Relaxed structures: amorphous SiO2/HfO2 with an oxide layer of 75% Ge and 25% W

Each slab has the added oxide between SiO2 below and HfO2 above. Learned potentials melted, quenched and relaxed it. DFT then relaxed only its middle, for up to 12 steps.

A slab (Ge6Hf24O114Si24W2), relaxed in r2SCAN:
170
Lattice="10.5 0 0 0 10.5 0 0 0 29" pbc="T T F"
O 3.696 0.195 5.04
O 1.957 2.213 5.078
O 0.95 10.071 5.127
O 6.264 9.827 5.24
O 7.103 7.134 5.413
O 8.821 9.131 5.423
Si 2.177 0.62 5.5
O 6.562 4.452 5.508
O 9.173 5.46 5.504
O 1.336 4.87 5.594
O 0.394 7.495 5.755
Si 5.102 0.3 5.896
Si 2.313 3.588 5.944
O 3.919 3.954 5.853
Si 7.304 8.705 5.868
Si 10.387 9.056 5.911
O 5.554 1.892 6.016
Si 7.601 5.665 5.95
Si 0.138 5.901 6.105
Si 5.445 3.518 6.31
O 2.238 0.575 7.109
O 4.855 10.169 7.381
O 2.057 3.175 7.492
O 6.982 8.707 7.482
O 10.259 9.547 7.454
O 7.612 5.646 7.573
O 0.058 5.784 7.719
O 5.776 3.847 7.9
Si 1.889 1.726 8.176
Si 5.565 8.991 8.246
O 4.657 7.613 8.286
O 0.335 1.472 8.572
Si 6.919 4.729 8.704
O 1.988 7.248 8.774
Si 10.296 10.442 8.782
Si 0.823 6.148 9.108
O 3.073 1.704 9.207
O 7.989 3.646 9.275
Si 3.455 7.507 9.429
O 8.916 10.36 9.638
O 5.934 9.526 9.753
O 0.963 9.905 9.845
O 1.582 4.908 9.871
O 6.284 5.595 9.927
O 3.525 8.988 10.123
O 10.227 6.695 10.198
O 3.658 6.281 10.511
Si 3.318 1.962 10.757
Si 8.371 3.366 10.826
Si 4.744 9.872 10.801
O 4.589 0.988 11.002
O 3.569 3.542 11.034
Si 2.771 4.981 10.998
Si 8.843 0.282 11.214
O 8.568 1.855 11.22
O 9.616 4.332 11.179
Si 1.237 10.414 11.38
O 1.989 1.363 11.462
Si 6.695 5.448 11.496
Si 9.577 5.941 11.49
O 7.117 3.897 11.703
O 8.014 6.383 11.707
O 10.244 0.053 11.978
O 7.717 9.996 12.089
O 2.098 9.431 12.329
O 4.789 9.388 12.341
O 2.219 5.164 12.516
O 5.561 5.604 12.659
O 10.378 6.136 12.87
O 0.708 3.083 13.257
Si 3.432 9.533 13.264
W 0.836 4.683 13.777
Ge 7.662 9.741 13.808
O 3.397 0.393 14.142
Ge 5.742 4.657 14.126
O 3.501 8.181 14.145
O 7.053 8.174 14.22
O 6.665 3.225 14.351
O 9.339 9.845 14.441
O 6.756 0.384 14.717
O 9.666 4.55 14.809
O 4.266 4.611 14.995
O 6.83 5.696 15.116
O 1.85 4.669 15.285
Si 3.672 8.164 15.734
Ge 8.391 5.036 15.813
Ge 6.847 7.485 15.814
O 1.303 10.341 15.801
Ge 3.313 0.694 15.935
Hf 6.682 1.929 15.861
O 4.656 2.032 15.995
O 2.154 2.152 16.005
Ge 3.24 3.583 15.971
W 10.065 10.431 16.019
O 8.997 1.464 16.107
O 5.017 7.282 16.197
O 8.567 6.738 16.309
O 4.113 9.629 16.306
O 2.316 7.635 16.385
O 7.819 3.715 16.84
O 9.61 9.071 17.032
O 6.965 8.492 17.276
O 3.138 3.743 17.732
O 3.165 0.829 17.912
O 7.094 1.333 17.902
O 0.028 0.919 17.997
O 0.111 3.509 18.016
Hf 8.925 2.388 18.138
O 10.479 6.273 18.096
O 3.646 6.192 18.204
Hf 1.746 2.293 18.337
O 6.962 6.299 18.288
Hf 1.843 7.306 18.278
Hf 8.752 7.528 18.333
Hf 5.211 7.55 18.437
O 3.314 8.566 18.936
O 0.627 8.634 19.152
O 5.562 9.273 19.417
O 5.332 3.875 19.546
O 8.628 3.87 19.536
O 8.512 9.246 19.472
Hf 6.959 0.171 19.572
Hf 3.575 4.804 19.616
Hf 0.033 4.931 19.606
Hf 3.69 10.389 19.606
Hf 6.924 4.956 19.739
Hf 10.35 10.262 19.699
O 1.827 3.644 19.875
O 1.745 0.899 20.049
O 8.783 1.259 20.028
O 1.755 6.192 20.075
O 8.841 6.399 20.107
O 5.237 1.134 20.16
O 5.264 6.424 20.17
O 0.011 5.2 21.761
O 3.513 5.201 21.762
O 7.015 5.201 21.759
O 0.009 10.45 21.763
O 3.506 10.45 21.762
O 7.01 10.451 21.762
O 0.014 2.478 21.96
O 3.514 2.478 21.962
O 7.016 2.479 21.959
O 0.014 7.728 21.956
O 3.513 7.729 21.956
O 7.012 7.728 21.954
Hf 1.762 1.366 22.248
Hf 5.266 1.368 22.247
Hf 8.764 1.366 22.248
Hf 1.763 6.617 22.244
Hf 5.262 6.617 22.242
Hf 8.763 6.616 22.241
Hf 0.014 3.952 23.348
Hf 3.514 3.952 23.349
Hf 7.016 3.956 23.346
Hf 0.011 9.203 23.346
Hf 3.512 9.204 23.347
Hf 7.011 9.201 23.346
O 5.26 -0.001 23.718
O 8.761 -0.001 23.723
O 1.764 5.248 23.717
O 5.266 5.249 23.716
O 8.763 5.252 23.719
O 1.76 10.498 23.721
O 1.763 2.806 23.776
O 5.267 2.808 23.773
O 8.764 2.809 23.773
O 1.762 8.057 23.769
O 5.263 8.057 23.77
O 8.76 8.058 23.766

A slab (Ge6Hf24O114Si24W2), relaxed in r2SCAN:
170
Lattice="10.5 0 0 0 10.5 0 0 0 30" pbc="T T F"
O 8.274 3.358 5.425
O 6.327 1.685 5.506
O 5.627 4.313 5.74
O 10.084 5.055 5.834
O 4.597 10.316 5.866
O 1.891 0.118 5.965
Si 6.782 3.162 5.996
O 0.167 2.249 6.139
Si 9.652 3.538 6.28
O 1.067 7.062 6.287
O 9.02 7.674 6.306
O 9.786 10.264 6.266
Si 5.993 0.391 6.434
O 7.184 9.766 6.368
O 3.271 8.268 6.506
O 3.303 5.57 6.581
Si 10.114 6.482 6.644
Si 3.222 9.884 6.586
Si 0.534 0.724 6.668
Si 8.67 9.215 6.796
Si 4.653 4.762 7.006
Si 2.508 6.942 6.998
O 6.888 3.154 7.625
O 4.352 3.371 7.842
O 9.363 3.619 7.864
O 5.704 0.952 7.958
O 5.41 5.811 7.971
O 3.261 10.345 8.138
O 9.987 6.098 8.236
O 0.81 0.624 8.298
Si 5.638 2.513 8.431
O 8.748 9.251 8.418
O 2.224 7.022 8.591
Si 9.175 4.836 8.902
O 6.569 7.898 8.916
Si 2.168 0.381 9.188
O 7.698 5.417 9.166
Si 6.348 6.304 9.171
Si 7.724 8.828 9.569
O 5.785 2.742 10.001
O 1.836 9.386 9.973
Si 2.006 7.748 10.071
O 2.487 1.599 10.189
O 7.074 10.172 10.2
O 9.795 4.582 10.351
O 5.617 6.083 10.571
O 0.83 6.772 10.673
O 1.778 4.147 10.769
O 8.446 8.03 10.789
Si 0.571 5.226 11.117
Si 1.705 2.594 11.248
O 3.121 7.535 11.284
O 0.191 2.05 11.404
Si 5.96 2.691 11.604
Si 7.514 0.057 11.707
O 9.12 0.038 11.882
O 7.044 1.562 11.978
Si 6.048 5.746 12.083
O 4.591 2.173 12.24
O 6.314 4.156 12.199
Si 8.083 7.981 12.389
O 7.338 6.551 12.589
O 0.292 5.184 12.697
O 7.085 9.275 12.654
Ge 10.063 1.181 12.775
O 2.187 2.492 12.787
Si 3.545 7.384 12.835
O 4.8 6.345 12.928
O 9.365 7.906 13.355
O 3.771 8.875 13.45
Si 3.631 2.417 13.501
O 9.063 2.232 13.78
O 0.558 0.286 13.903
O 2.567 6.52 13.892
O 3.96 3.834 14.197
Hf 10.11 6.269 14.163
O 3.637 1.176 14.523
O 6.433 1.809 14.647
Ge 3.657 9.965 14.817
O 8.705 5.218 14.881
Ge 3.498 5.351 14.892
O 8.851 0.07 15.327
W 8.036 1.686 15.256
O 4.869 6.177 15.589
O 2.164 9.697 15.683
O 5.051 9.655 15.823
W 0.356 10.266 15.767
O 0.428 6.266 15.978
O 2.621 4.851 16.312
O 8.681 2.854 16.431
O 10.275 8.802 16.428
Hf 8.697 4.931 16.835
O 0.389 1.102 16.943
Ge 5.875 5.759 16.931
O 7.353 6.766 16.921
O 6.743 4.25 16.999
Si 1.241 5.308 17.002
O 6.933 1.091 17.199
O 0.186 4.08 17.176
Ge 5.642 10.405 17.276
O 4.439 0.57 18.374
O 1.379 6.103 18.417
O 6.074 9.113 18.417
O 9.189 6.24 18.549
O 5.412 6.213 18.552
Hf 0.193 2.54 18.664
O 2.061 3.611 18.824
O 8.765 3.747 18.752
Hf 7.309 7.502 18.891
O 1.351 8.636 18.895
Hf 7.192 2.427 18.956
O 5.285 3.266 19.02
O 9.054 8.604 19.047
Ge 0.1 7.427 19.071
O 1.591 1.179 19.341
O 9.184 1.299 19.307
Hf 3.489 2.22 19.364
O 6.835 0.856 20.139
Hf 5.281 4.976 20.28
Hf 1.94 5.085 20.305
O 7.178 6.127 20.347
Hf 1.94 9.929 20.306
Hf 5.237 10.039 20.306
Hf 8.718 10.148 20.348
Hf 8.925 4.989 20.367
O 3.614 6.036 20.423
O 0.102 3.665 20.628
O 0.15 6.404 20.588
O 3.723 0.865 20.76
O 7.215 3.611 20.757
O 3.646 8.84 20.753
O 7.048 8.852 20.754
O 3.575 3.605 20.86
O 0.062 9.446 20.922
O 1.856 4.815 22.445
O 5.357 4.819 22.447
O 8.849 4.819 22.447
O 1.856 10.064 22.44
O 5.357 10.067 22.442
O 8.848 10.068 22.442
O 1.859 2.289 22.636
O 5.361 2.291 22.642
O 8.859 2.292 22.64
O 1.858 7.538 22.638
O 5.359 7.54 22.642
O 8.857 7.541 22.64
Hf 0.109 3.404 22.928
Hf 3.609 3.404 22.927
Hf 7.109 3.409 22.93
Hf 0.109 8.652 22.924
Hf 3.61 8.653 22.925
Hf 7.108 8.658 22.928
Hf 1.859 0.816 24.023
Hf 5.36 0.818 24.027
Hf 8.858 0.819 24.026
Hf 1.859 6.067 24.028
Hf 5.36 6.068 24.032
Hf 8.857 6.069 24.031
O 0.107 4.773 24.399
O 3.609 4.773 24.401
O 7.106 4.775 24.409
O 0.106 10.023 24.393
O 3.608 10.022 24.396
O 7.107 10.024 24.403
O 0.11 1.964 24.453
O 3.608 1.963 24.453
O 7.11 1.966 24.454
O 0.109 7.215 24.453
O 3.608 7.215 24.455
O 7.11 7.217 24.456

A slab (Ge6Hf24O114Si24W2), relaxed in r2SCAN:
170
Lattice="10.5 0 0 0 10.5 0 0 0 30" pbc="T T F"
O 10.432 10.447 5.268
O 2.629 0.649 5.369
O 0.204 5.222 5.367
O 7.85 9.579 5.392
O 0.784 2.546 5.547
O 2.8 4.302 5.486
O 5.471 4.987 5.598
O 8.093 5.905 5.557
O 9.876 7.841 5.72
Si 1.084 0.961 5.85
O 6.049 7.687 5.751
O 5.212 10.276 5.765
Si 1.238 4.073 5.948
Si 9.383 9.387 5.961
O 4.524 2.376 6.082
Si 6.55 6.152 6.064
Si 9.622 6.257 6.067
Si 6.425 9.243 6.149
Si 4.026 0.804 6.238
Si 4.257 4.004 6.181
O 1.032 0.646 7.438
O 1.184 4.244 7.559
O 9.28 9.691 7.567
O 4.113 4.438 7.739
O 6.723 6.075 7.659
O 9.85 6.064 7.686
O 3.598 0.367 7.771
O 6.734 9.429 7.752
Si 8.024 10.09 8.515
Si 2.177 0.593 8.56
O 7.815 1.216 8.605
Si 0.467 5.274 8.579
O 5.628 2.714 8.885
O 1.618 6.267 9.106
O 2.051 2.032 9.247
Si 4.688 4.002 9.166
Si 6.392 6.446 9.219
O 5.457 7.767 9.491
Si 6.816 1.945 9.7
O 2.112 9.946 9.685
O 10.346 4.425 9.782
O 5.54 5.197 9.764
O 8.209 9.51 10.021
O 3.573 3.782 10.313
O 7.539 6.505 10.415
O 7.795 2.838 10.628
Si 1.776 6.789 10.622
O 6.011 0.967 10.711
Si 2.61 2.539 10.661
O 0.791 8.045 10.796
O 3.248 7.328 10.867
Si 4.726 7.94 10.947
Si 1.262 9.569 11.003
O 10.434 10.491 11.023
O 3.44 1.327 11.291
Si 0.368 4.292 11.314
Si 9.006 9.813 11.401
O 1.35 3.02 11.546
O 4.695 9.454 11.525
O 1.252 5.622 11.616
Si 4.802 0.564 11.706
Si 6.906 6.228 11.94
O 5.488 6.993 12.005
Si 8.022 3.547 12.069
O 9.52 4.154 12.162
O 6.845 4.633 12.203
O 8.197 0.314 12.347
O 9.307 8.523 12.302
O 2.067 9.691 12.411
O 4.967 1.076 13.236
O 7.636 6.763 13.26
O 7.935 2.59 13.368
Ge 9.1 7.547 13.702
Si 8.28 1.069 13.772
O 2.419 7.116 13.783
O 10.141 6.199 13.924
Ge 2.044 8.829 13.916
O 1.701 4.453 14.092
O 1.634 1.609 14.453
Ge 1.238 6.101 14.566
O 0.455 8.783 14.62
O 7.107 0.549 14.745
O 9.587 0.755 14.664
Ge 5.612 1.428 14.811
O 3.214 9.437 15.017
W 1.466 3.075 15.288
O 8.62 8.252 15.26
O 5.816 3.047 15.395
O 10.042 3.444 15.504
O 5.787 8.245 15.973
Hf 9.854 9.832 15.975
Ge 4.525 9.392 16.128
O 4.871 0.596 16.161
O 3.054 3.218 16.167
O 1.178 6.124 16.304
O 7.121 5.658 16.727
Hf 7.441 7.59 16.803
Hf 6.378 3.869 17.081
Ge 9.707 3.201 17.216
O 8.107 10.047 17.18
O 0.898 10.094 17.15
O 8.009 2.616 17.338
O 0.995 2.868 17.27
O 4.023 9.091 17.813
O 4.606 4.299 17.909
O 9.347 7.662 17.873
Hf 2.773 3.302 18.206
Hf 0.749 6.318 18.247
O 9.841 1.443 18.253
O 9.656 4.563 18.36
Hf 7.662 0.822 18.543
O 3.009 1.292 18.589
O 5.9 1.816 18.561
Hf 2.183 9.795 18.588
O 6.949 8.164 18.769
O 2.021 4.993 18.918
O 1.614 7.934 18.923
O 6.901 4.436 19.373
Hf 5.08 8.524 19.601
O 4.49 6.697 19.661
Hf 8.833 8.101 19.728
Hf 5.002 4.839 19.815
Hf 4.554 1.267 19.93
W 10.236 1.391 20.015
O 10.075 6.455 20.019
O 8.918 10.262 19.965
O 1.022 2.659 20.189
O 3.864 3.18 20.187
Hf 8.756 4.809 20.207
O 3.701 9.916 20.196
O 6.281 10.347 20.204
O 0.99 10.425 20.243
O 8.81 2.534 20.419
O 7.728 6.604 20.707
O 5.253 8.298 21.732
O 10.357 4.735 21.849
O 5.182 5.05 21.886
O 10.4 8.306 21.936
O 10.448 1.233 22.021
O 5.238 1.41 22.043
O 2.504 4.913 22.045
O 2.426 8.375 21.986
O 2.443 1.257 22.131
Hf 1.603 3.121 22.273
O 7.698 4.614 22.335
Hf 1.397 6.576 22.291
Hf 6.43 10.07 22.279
Hf 1.315 10.072 22.355
Hf 6.639 6.44 22.462
O 7.674 8.466 22.506
O 7.749 0.982 22.931
Hf 6.551 2.919 23.421
Hf 3.913 8.348 23.4
Hf 9.277 4.799 23.519
Hf 4.033 5.049 23.554
Hf 9.335 8.141 23.556
Hf 3.965 1.162 23.652
Hf 9.51 1.462 23.652
O 3.189 3.126 23.723
O 0.274 3.125 23.798
O 5.262 6.878 23.836
O 5.208 9.885 23.848
O 0.083 6.551 23.86
O 2.77 6.666 23.889
O 8.143 6.492 23.979
O 2.659 10.008 23.962
O 10.182 10.036 24.005
O 5.721 4.404 24.34
O 8.361 3.071 24.36
O 5.491 1.852 24.66

A slab (Ge6Hf24O114Si24W2), relaxed in r2SCAN:
170
Lattice="10.5 0 0 0 10.5 0 0 0 30" pbc="T T F"
O 8.019 7.15 5.359
O 6.321 9.27 5.465
O 5.318 6.712 5.611
O 8.17 0.663 5.815
O 4.869 4.063 5.752
Si 6.573 7.713 5.937
O 5.598 1.404 5.987
O 0.346 6.641 6.007
O 3.066 2.214 6.165
Si 6.651 0.181 6.251
O 2.818 5.676 6.258
O 0.367 1.914 6.403
Si 4.449 5.534 6.352
Si 9.285 6.987 6.398
Si 4.62 2.615 6.484
O 8.524 3.012 6.584
Si 9.27 1.555 6.68
O 1.88 10.378 6.73
Si 1.857 1.486 6.962
Si 1.638 6.504 7.008
O 9.398 8.479 7.05
O 8.886 5.684 7.28
O 2.342 7.92 7.328
O 6.735 7.722 7.557
Si 8.494 4.187 7.696
O 6.513 10.289 7.85
O 4.791 5.529 7.947
O 9.37 0.597 8.003
Si 1.972 9.331 7.963
O 4.869 2.918 8.086
Si 9.541 9.507 8.306
O 7.057 4.287 8.397
O 2.27 1.735 8.55
O 1.124 5.967 8.475
O 9.59 3.572 8.725
Si 5.484 4.293 8.741
Si 6.81 8.898 8.667
O 0.569 9.319 8.799
O 3.149 9.835 8.955
O 8.328 9.082 9.348
Si 2.985 0.783 9.684
O 5.747 8.573 9.801
Si 0.946 6.027 10.08
O 4.483 1.08 10.222
Si 9.653 3.817 10.31
O 5.36 4.508 10.338
O 10.001 5.398 10.471
O 0.959 7.514 10.704
O 2.154 5.198 10.798
O 1.984 0.72 10.932
O 7.04 0.631 10.995
O 0.338 3.006 11.045
O 8.265 3.392 11.027
O 9.877 0.155 11.237
O 3.417 8.09 11.173
Si 5.03 8.241 11.232
Si 5.454 0.619 11.445
Ge 8.287 9.962 11.486
O 5.644 6.826 11.702
Si 5.5 5.216 11.813
Si 1.972 7.96 11.899
Si 0.84 0.269 11.972
O 5.184 9.633 12.053
Si 2.528 5.196 12.397
O 7.993 8.638 12.389
O 5.083 1.698 12.603
Si 8.011 3.556 12.632
O 4.104 4.901 12.588
O 1.37 9.328 12.553
Si 0.448 3.051 12.677
O 6.78 4.635 12.658
O 2.11 6.693 12.934
O 0.701 1.483 13.078
O 1.671 4.018 13.129
O 9.552 3.748 13.214
O 7.565 2.273 13.521
Ge 5.966 1.858 14.086
O 6.12 8.117 14.845
O 6.016 0.351 14.939
O 5.328 3.16 15.082
W 6.153 9.29 16.059
O 0.475 1.779 16.443
O 3.314 1.797 16.368
Ge 4.774 2.755 16.687
O 0.247 5.526 16.842
O 4.51 9.368 16.829
O 7.798 10.384 16.801
O 8.509 2.978 16.962
Ge 7.686 1.557 17.433
O 5.949 1.709 17.404
Hf 10.354 3.709 17.364
O 6.867 8.23 17.435
W 1.879 1.482 17.497
O 1.977 10.116 17.665
O 4.394 4.014 17.819
O 1.68 3.175 18.179
O 9.817 8.385 18.196
Hf 0.297 6.507 18.559
Hf 7.927 9.308 18.747
O 1.87 7.797 18.808
Hf 3.97 9.715 18.77
O 8.261 0.955 19
O 3.38 1.244 19.027
O 10.038 4.524 19.118
O 0.639 1.054 19.227
Hf 0.714 9.468 19.316
O 5.848 10.269 19.341
Ge 4.798 3.962 19.542
O 5.677 5.445 19.723
O 2.091 5.697 19.899
O 5.945 2.746 19.965
O 4.439 8.078 19.965
O 9.412 6.656 20.076
O 2.529 9.725 20.31
O 9.372 9.714 20.297
O 7.313 8.277 20.475
O 3.497 3.528 20.716
Hf 9.472 1.33 20.768
Hf 2.349 1.358 20.84
O 8.567 3.033 20.838
Hf 2.6 7.519 20.786
Hf 5.962 1.058 20.856
Hf 9.27 4.796 21.047
Hf 5.835 6.876 20.983
O 1.022 2.974 21.087
O 0.667 8.18 21.148
Ge 1.982 4.431 21.179
Hf 9.173 8.07 21.487
O 0.638 0.572 21.703
O 7.711 0.638 21.679
O 4.158 0.833 21.655
O 7.684 5.999 21.72
O 4.011 6.297 21.732
O 0.586 5.472 21.78
O 2.364 4.379 23.297
O 5.859 4.38 23.299
O 9.368 4.382 23.299
O 2.359 9.63 23.291
O 5.869 9.631 23.293
O 9.363 9.632 23.292
O 2.368 1.658 23.48
O 5.862 1.659 23.485
O 9.365 1.658 23.485
O 2.365 6.904 23.489
O 5.864 6.906 23.487
O 9.362 6.907 23.488
Hf 0.615 0.539 23.772
Hf 4.114 0.54 23.771
Hf 7.613 0.541 23.773
Hf 0.613 5.788 23.782
Hf 4.114 5.787 23.782
Hf 7.613 5.79 23.779
Hf 2.366 3.123 24.878
Hf 5.863 3.123 24.88
Hf 9.367 3.123 24.878
Hf 2.364 8.374 24.876
Hf 5.865 8.375 24.876
Hf 9.364 8.378 24.877
O 7.614 4.417 25.25
O 0.613 9.668 25.247
O 4.111 9.664 25.239
O 7.616 9.67 25.248
O 0.617 1.974 25.298
O 4.114 1.97 25.305
O 7.613 1.976 25.301
O 0.618 4.416 25.256
O 4.109 4.414 25.255
O 0.612 7.226 25.305
O 4.116 7.224 25.308
O 7.612 7.227 25.305

A slab (Ge6Hf24O114Si24W2), relaxed in r2SCAN:
170
Lattice="10.5 0 0 0 10.5 0 0 0 30" pbc="T T F"
O 5.676 0.878 5.359
O 5.989 3.707 5.491
O 4.788 8.552 5.575
O 7.83 5.786 5.766
O 5.156 6.067 6.121
Si 5.959 2.256 6.241
O -0.001 6.681 6.214
Si 5.198 10.013 6.178
Si 6.423 5.077 6.267
O 2.629 6.923 6.253
Si 4.192 7.309 6.481
O 2.158 2.069 6.635
O 1.403 4.589 6.63
Si 8.938 6.659 6.621
O 8.448 8.192 6.614
O 8.978 0.225 6.849
O 3.774 10.405 6.847
O 7.445 2.252 6.864
Si 1.363 6.176 6.954
O 10.113 2.678 7.157
O 6.44 9.789 7.199
O 4.737 2.256 7.341
Si 1.163 3.161 7.317
Si 3.377 1.341 7.431
Si 8.029 9.513 7.407
Si 8.837 1.728 7.461
O 6.666 4.734 7.861
O 8.926 6.031 8.132
O 4.245 7.67 8.078
O 1.363 6.406 8.581
O 6.693 7.176 8.702
Si 7.486 5.762 8.815
O 2.813 1.052 8.928
O 1.645 3.34 8.872
O 8.263 9.516 9.017
O 8.643 1.626 9.069
Si 5.213 7.354 9.319
O 0.378 0.672 9.386
Si 1.526 1.835 9.636
Si 9.299 0.191 9.684
O 4.723 6.043 10.142
Si 0.928 6.275 10.116
O 7.724 5.086 10.222
O 5.211 8.576 10.424
O 0.106 4.947 10.545
O 0.166 7.667 10.453
O 2.228 6.111 11.033
O 1.232 2.473 11.123
O 9.47 9.957 11.137
Si 3.743 5.976 11.453
O 9.179 3.203 11.612
Si 0.239 3.698 11.595
Si 7.912 4.208 11.551
Si 10.256 8.628 11.684
O 6.512 3.425 11.783
Si 5.221 8.356 12.047
O 4.021 4.506 12.104
O 6.483 7.363 12.34
O 3.978 7.328 12.363
O 1.053 9.003 12.592
O 8.087 5.301 12.736
O 9.323 7.713 12.651
Si 5.3 3.769 12.805
O 5.282 9.792 12.845
O 2.931 0.582 12.996
O 0.141 0.94 13.142
O 0.7 4.236 13.059
Si 6.867 6.177 13.365
O 4.938 2.344 13.486
Ge 4.543 0.649 13.719
O 5.819 4.993 13.792
W 1.373 10.48 13.789
Ge 9.384 7.372 14.344
Si 0.963 5.027 14.441
O 2.085 6.156 14.357
O 7.64 6.96 14.6
O 5.158 7.505 14.824
O 10.05 5.806 14.956
O 10.13 8.788 15.034
O 2.487 9.089 15.178
O 1.553 0.953 15.319
O 4.599 0.508 15.481
Hf 3.367 7.227 15.497
O 1.353 3.966 15.626
O 8.859 3.457 16.114
O 6.812 9.782 16.077
Hf 6.479 7.875 16.297
O 6.678 1.883 16.424
O 3.787 5.479 16.522
Si 5.871 0.499 16.58
O 6.582 5.765 16.735
O 8.677 7.501 16.678
Hf 8.61 5.265 16.903
Ge 10.069 8.64 16.89
Hf 2.102 10.211 16.864
O 0.166 10.287 17.089
O 4.442 8.055 17.208
Ge 8.037 2.496 17.342
W 1.681 3.195 17.294
O 1.191 7.914 17.283
O 2.602 1.669 17.546
Ge 5.135 5.027 17.487
O 0.15 2.817 17.895
O 5.345 0.262 18.104
O 5.106 3.46 18.211
O 7.651 3.948 18.325
O 8.57 1.242 18.45
O 9.809 5.568 18.363
O 2.279 4.339 18.522
O 6.688 8.258 18.485
O 9.656 8.657 18.786
O 2.407 9.782 18.885
O 5.406 5.86 19.121
Hf 4.714 7.765 19.148
Hf 1.165 8.095 19.384
Ge 8.092 8.354 19.528
O 2.916 6.972 19.562
Hf 5.98 3.873 20.009
Hf 5.435 0.43 20.117
O 0.253 1.458 20.298
O 6.787 1.924 20.312
Hf 9.444 5.356 20.326
Hf 1.979 0.562 20.429
Hf 8.811 1.151 20.388
O 3.823 1.393 20.408
Hf 2.295 5.179 20.401
O 8.158 6.924 20.441
O 0.628 6.582 20.515
O 7.763 9.802 20.541
O 4.593 9.125 20.634
O 0.621 4.127 20.843
O 4.096 4.21 20.839
O 7.819 4.184 20.87
O 0.868 9.384 20.882
O 2.394 0.157 22.474
O 5.894 0.16 22.474
O 9.387 0.162 22.475
O 2.396 5.406 22.473
O 5.893 5.41 22.473
O 9.387 5.41 22.474
O 2.399 2.881 22.665
O 5.899 2.883 22.671
O 9.399 2.885 22.671
O 2.4 8.131 22.666
O 5.9 8.134 22.671
O 9.398 8.135 22.671
Hf 0.649 3.997 22.957
Hf 4.149 3.998 22.957
Hf 7.647 4 22.96
Hf 0.649 9.247 22.958
Hf 4.15 9.248 22.959
Hf 7.648 9.251 22.962
Hf 2.399 1.411 24.057
Hf 5.899 1.413 24.06
Hf 9.398 1.414 24.06
Hf 2.399 6.661 24.056
Hf 5.899 6.661 24.059
Hf 9.398 6.664 24.059
O 0.646 0.118 24.427
O 4.149 0.118 24.43
O 7.644 0.121 24.435
O 0.646 5.368 24.425
O 4.149 5.367 24.429
O 7.644 5.37 24.432
O 0.651 2.559 24.484
O 4.147 2.56 24.485
O 7.65 2.563 24.486
O 0.651 7.809 24.483
O 4.148 7.809 24.485
O 7.65 7.812 24.486
